Relaxed surfaces of ZnMgBr4 (I41cd)

Miller indices refer to the conventional cell with roughly a = 11.5 Å, c = 22.4 Å. A slab's termination, or an adsorbate's site, needn't be the most stable one. Unless it was free, the lattice is the bulk crystal's, which may come from another functional.

A (112) slab (64 Br, 16 Mg and 16 Zn atoms), relaxed in r2SCAN with the first 48 atoms held:
96
Lattice="13.9236 0 0 0 16.7832 0 0 0 25.8411" pbc="T T F"
Mg 4.622 4.336 10.345
Zn 8.129 6.14 10.328
Zn 1.167 6.447 10.328
Mg 11.584 8.251 10.345
Zn 7.97 2.251 10.538
Zn 1.008 10.336 10.538
Br 12.816 6.209 11.122
Br 5.854 6.379 11.122
Br 12.777 2.135 11.154
Br 2.258 4.45 11.173
Br 9.22 8.137 11.173
Br 5.815 10.452 11.154
Br 2.242 0 11.305
Br 5.687 2.274 11.324
Br 9.204 4.196 11.305
Br 2.242 8.392 11.305
Br 12.649 10.314 11.324
Br 9.204 12.587 11.305
Br 9.081 0.254 11.356
Br 2.119 12.333 11.356
Br 5.668 14.461 11.369
Br 12.629 14.91 11.369
Zn 13.84 0.132 11.985
Zn 6.878 12.455 11.985
Mg 8.931 0.14 13.856
Mg 1.969 12.447 13.856
Br 13.737 0.115 14.409
Br 6.775 12.472 14.409
Br 6.535 0 14.547
Br 13.496 4.196 14.547
Br 6.535 8.392 14.547
Br 13.496 12.587 14.547
Br 3.241 2.323 14.582
Br 10.203 10.265 14.582
Br 3.203 14.509 14.613
Br 10.165 14.861 14.613
Br 10.016 2.183 14.829
Br 6.468 4.311 14.816
Br 3.075 6.331 14.783
Br 10.037 6.256 14.783
Br 13.43 8.276 14.816
Br 3.054 10.405 14.829
Mg 0.851 2.2 15.337
Mg 7.813 10.387 15.337
Zn 4.164 4.328 15.578
Mg 0.682 6.191 15.561
Mg 7.644 6.396 15.561
Zn 11.126 8.26 15.578
Mg 7.126 4.146 7.61
Mg 0.165 8.441 7.61
Br 11.747 4.142 7.698
Br 4.785 8.446 7.698
Br 11.562 0.057 7.836
Br 4.694 4.174 7.81
Br 11.656 8.413 7.81
Br 4.6 12.53 7.836
Br 1.289 1.894 7.9
Br 8.317 6.243 7.899
Br 1.355 6.344 7.899
Br 8.251 10.694 7.9
Br 8.133 1.989 8.105
Br 1.171 10.599 8.105
Br 11.48 12.746 8.11
Br 1.106 14.672 8.077
Br 8.068 14.698 8.077
Br 4.518 16.625 8.11
Mg 12.764 2.163 8.597
Mg 5.802 10.425 8.597
Zn 9.163 12.694 8.875
Mg 5.677 14.517 8.861
Mg 12.639 14.854 8.861
Zn 2.201 16.677 8.875
Zn 3.14 14.476 17.036
Zn 10.102 14.894 17.036
Mg 13.559 12.733 17.051
Mg 6.597 16.637 17.051
Zn 9.981 2.117 17.295
Zn 3.019 10.47 17.295
Br 7.823 14.586 17.819
Br 0.862 14.785 17.819
Br 0.794 2.053 17.885
Br 7.756 10.534 17.885
Br 11.191 12.878 17.878
Br 4.229 16.493 17.878
Br 11.165 0.046 17.965
Br 7.634 1.905 18.032
Br 4.186 4.181 18.034
Br 11.148 8.406 18.034
Br 0.672 10.683 18.032
Br 4.203 12.542 17.965
Br 0.637 6.102 18.109
Br 7.599 6.485 18.109
Br 11.011 3.989 18.166
Zn 1.844 4.113 18.156
Zn 8.806 8.474 18.156
Br 4.049 8.598 18.166

A (112) slab (64 Br, 16 Mg and 16 Zn atoms), relaxed in r2SCAN with the first 28 atoms held:
96
Lattice="13.9236 0 0 0 16.7832 0 0 0 28.2658" pbc="T T F"
Br 9.081 0.254 11.356
Br 2.119 12.333 11.356
Zn 13.84 0.132 11.985
Zn 6.878 12.455 11.985
Mg 8.931 0.14 13.856
Mg 1.969 12.447 13.856
Br 13.737 0.115 14.409
Br 6.775 12.472 14.409
Br 6.535 0 14.547
Br 13.496 4.196 14.547
Br 6.535 8.392 14.547
Br 13.496 12.587 14.547
Br 3.241 2.323 14.582
Br 10.203 10.265 14.582
Br 3.203 14.509 14.613
Br 10.165 14.861 14.613
Br 10.016 2.183 14.829
Br 6.468 4.311 14.816
Br 3.075 6.331 14.783
Br 10.037 6.256 14.783
Br 13.43 8.276 14.816
Br 3.054 10.405 14.829
Mg 0.851 2.2 15.337
Mg 7.813 10.387 15.337
Zn 4.164 4.328 15.578
Mg 0.682 6.191 15.561
Mg 7.644 6.396 15.561
Zn 11.126 8.26 15.578
Br 1.167 1.893 7.725
Br 8.129 10.695 7.725
Br 4.521 12.623 7.721
Br 11.483 16.748 7.721
Br 1.049 14.715 7.837
Br 8.01 14.655 7.837
Br 11.419 12.68 7.857
Br 4.457 16.69 7.857
Mg 6.77 4.239 8.232
Mg 13.732 8.349 8.232
Br 8.09 2.2 8.277
Br 4.35 4.223 8.344
Br 0.998 6.222 8.269
Br 7.96 6.365 8.269
Br 11.312 8.364 8.344
Br 1.128 10.387 8.277
Zn 9.159 12.714 8.734
Zn 2.197 16.656 8.734
Mg 5.654 14.675 8.751
Mg 12.616 14.696 8.751
Mg 12.948 1.554 8.873
Mg 5.986 11.034 8.873
Zn 7.957 2.257 10.832
Zn 0.959 6.296 10.811
Zn 7.92 6.291 10.811
Zn 0.995 10.33 10.832
Mg 4.38 4.263 10.991
Mg 11.342 8.324 10.991
Br 2.199 0.061 11.109
Br 9.161 12.527 11.109
Br 12.643 2.156 11.183
Br 5.681 10.432 11.183
Br 5.638 14.421 11.204
Br 12.6 14.949 11.204
Br 5.629 2.139 11.4
Br 12.55 6.174 11.379
Br 5.588 6.413 11.379
Br 12.591 10.448 11.4
Br 1.949 4.237 11.476
Br 9.075 4.297 11.486
Br 2.113 8.291 11.486
Br 8.911 8.35 11.476
Mg 13.535 12.703 17.124
Zn 3.111 14.502 17.124
Zn 10.073 14.868 17.124
Mg 6.573 16.668 17.124
Zn 9.983 2.122 17.413
Zn 3.022 10.466 17.413
Br 7.764 14.557 17.736
Br 0.802 14.813 17.736
Br 0.768 2.004 17.759
Br 7.73 10.584 17.759
Br 11.134 12.813 17.811
Br 4.172 16.558 17.811
Br 11.183 0.021 17.923
Br 4.122 4.145 17.918
Br 11.084 8.442 17.918
Br 4.221 12.566 17.923
Br 7.632 1.93 18.022
Br 11.058 4.023 18.028
Br 0.61 6.033 18.004
Br 7.571 6.555 18.004
Br 4.096 8.565 18.028
Br 0.67 10.658 18.022
Zn 1.769 4.039 18.855
Zn 8.731 8.548 18.855
Br 1.871 3.766 21.096
Br 8.833 8.822 21.096

A (101) slab (32 Br, 8 Mg and 8 Zn atoms), relaxed in r2SCAN with the first 24 atoms held:
48
Lattice="11.8675 0 0 -5.9337 12.5959 0 0 0 28.5107" pbc="T T F"
Br 2.868 9.927 12.114
Br 5.715 3.573 12.22
Br -0.219 3.48 12.394
Br -2.868 9.721 12.5
Mg 1.51 7.925 12.78
Mg 1.312 1.559 12.908
Br 3.065 6.045 13.356
Br 5.934 12.124 13.535
Br 0 12.279 13.618
Br 8.999 5.799 13.817
Zn -1.282 10.312 14.232
Zn -1.468 3.912 14.423
Br 2.869 2.189 14.786
Br 0.151 8.463 14.832
Br 6.084 8.37 15.005
Br 8.999 2.047 15.051
Mg 10.556 0.136 15.572
Mg 7.444 6.366 15.7
Br -2.706 10.869 16.117
Br 5.934 4.428 16.152
Br 0 4.584 16.235
Br 3.228 10.776 16.29
Zn 1.468 2.704 16.684
Zn 4.652 8.9 16.876
Br 6.232 6.359 7.107
Mg 5.018 4.559 8.204
Br 5.998 2.339 8.343
Br -2.959 8.643 8.546
Zn 7.531 6.812 9.207
Br 3.085 5.027 9.594
Br 8.802 4.824 9.702
Br -0.136 11.201 9.782
Mg 7.362 2.889 10.473
Mg -1.466 9.199 10.547
Br 0.071 7.249 10.819
Br 5.974 7.416 10.938
Br 8.727 0.906 10.978
Zn 4.533 5.582 11.585
Zn 1.286 11.69 11.721
Br 3.045 7.1 17.183
Br 0.229 0.779 17.407
Br -3.053 6.824 17.682
Mg 4.448 5.198 18.061
Br 2.899 3.25 18.521
Br 5.944 9.449 18.774
Zn 7.378 7.561 19.592
Br 5.788 5.71 20.047
Br -3.244 8.197 21.376

A (103) slab (64 Br, 16 Mg and 16 Zn atoms), relaxed in r2SCAN with the first 36 atoms held:
96
Lattice="11.8675 0 0 -5.9337 20.9841 0 0 0 26.7835" pbc="T T F"
Br 5.934 6.521 11.05
Br -3.065 16.756 11.131
Mg 4.424 19.117 11.293
Mg 1.312 8.502 11.37
Br 8.999 0.2 11.715
Br 5.715 10.59 11.778
Br -0.219 10.422 11.883
Br -3.066 20.812 11.946
Zn 4.465 12.643 12.072
Zn 10.586 1.967 12.187
Br 3.228 4.053 12.512
Br 0 14.403 12.471
Br 9.162 3.886 12.616
Br 5.934 14.497 12.621
Mg -1.312 5.939 12.969
Mg -1.51 16.308 13.046
Br 2.869 8.111 13.312
Br 5.783 18.558 13.34
Br -0.151 18.392 13.444
Br 8.999 7.855 13.472
Zn -4.652 20.46 13.742
Zn -1.468 9.784 13.857
Br 5.934 1.394 14.042
Br 3.065 12.166 13.996
Br 0 1.488 14.192
Br -2.868 11.723 14.273
Mg 1.51 14.083 14.435
Mg 4.622 3.468 14.512
Br 0.219 5.556 14.92
Br 2.868 16.15 14.856
Br 6.153 5.389 15.025
Br -2.868 15.779 15.088
Zn 1.468 7.61 15.214
Zn 1.282 17.918 15.329
Br 5.934 9.37 15.613
Br -3.228 20.003 15.654
Br -2.553 17.51 7.11
Br 1.753 16.33 7.214
Br 5.181 11.41 7.384
Br 8.758 1.061 7.534
Br 5.539 7.854 7.614
Br 3.177 0.597 8.041
Zn -1.846 19.388 8.098
Br 8.667 5.196 8.241
Br -0.109 12.365 8.204
Mg 5.593 13.471 8.612
Mg 7.796 2.884 8.66
Br 3.127 4.831 8.658
Br 5.775 15.911 8.788
Zn 7.236 6.926 9.043
Zn 1.505 17.655 9
Mg 6.041 9.795 9.238
Zn 1.719 11.559 9.181
Br 5.915 19.531 9.335
Br 2.651 9.403 9.408
Br 8.432 9.012 9.539
Br 0.102 19.501 9.52
Br 7.866 12.991 9.637
Mg 1.499 0.453 9.925
Br 3.246 13.343 10.053
Br 0.116 2.513 10.296
Br 6.034 2.627 10.356
Zn 4.518 4.58 10.459
Zn 7.194 15.1 10.628
Br 0.009 6.442 10.9
Br 2.8 17.228 10.99
Br -0.014 9.468 15.743
Br 2.844 19.719 15.683
Mg 7.466 0.799 15.962
Mg 7.365 11.359 16.141
Br 8.906 2.825 16.25
Br 5.956 13.438 16.295
Br 0.195 13.516 16.479
Br 3.166 3.08 16.556
Zn -1.255 15.429 16.861
Br 5.895 17.21 16.984
Br 2.74 7.344 17.216
Br 9.09 6.503 17.31
Br 0.004 17.443 17.322
Mg 10.503 4.417 17.357
Zn 6.754 5.874 17.363
Mg -4.902 19.46 17.576
Mg 4.555 9.068 17.67
Zn 5.001 2.461 17.838
Br 5.879 0.299 17.912
Br 11.518 0.386 17.972
Br 7.805 11.185 18.618
Zn 5.85 12.665 18.611
Br 3.893 11.202 18.823
Br -2.536 14.786 18.779
Mg 7.254 16.248 18.844
Br 0.422 4.407 18.876
Br 6.358 3.99 18.957
Br 5.973 7.517 19.001
Br -3.689 18.461 19.607
Br 5.786 14.537 20.098
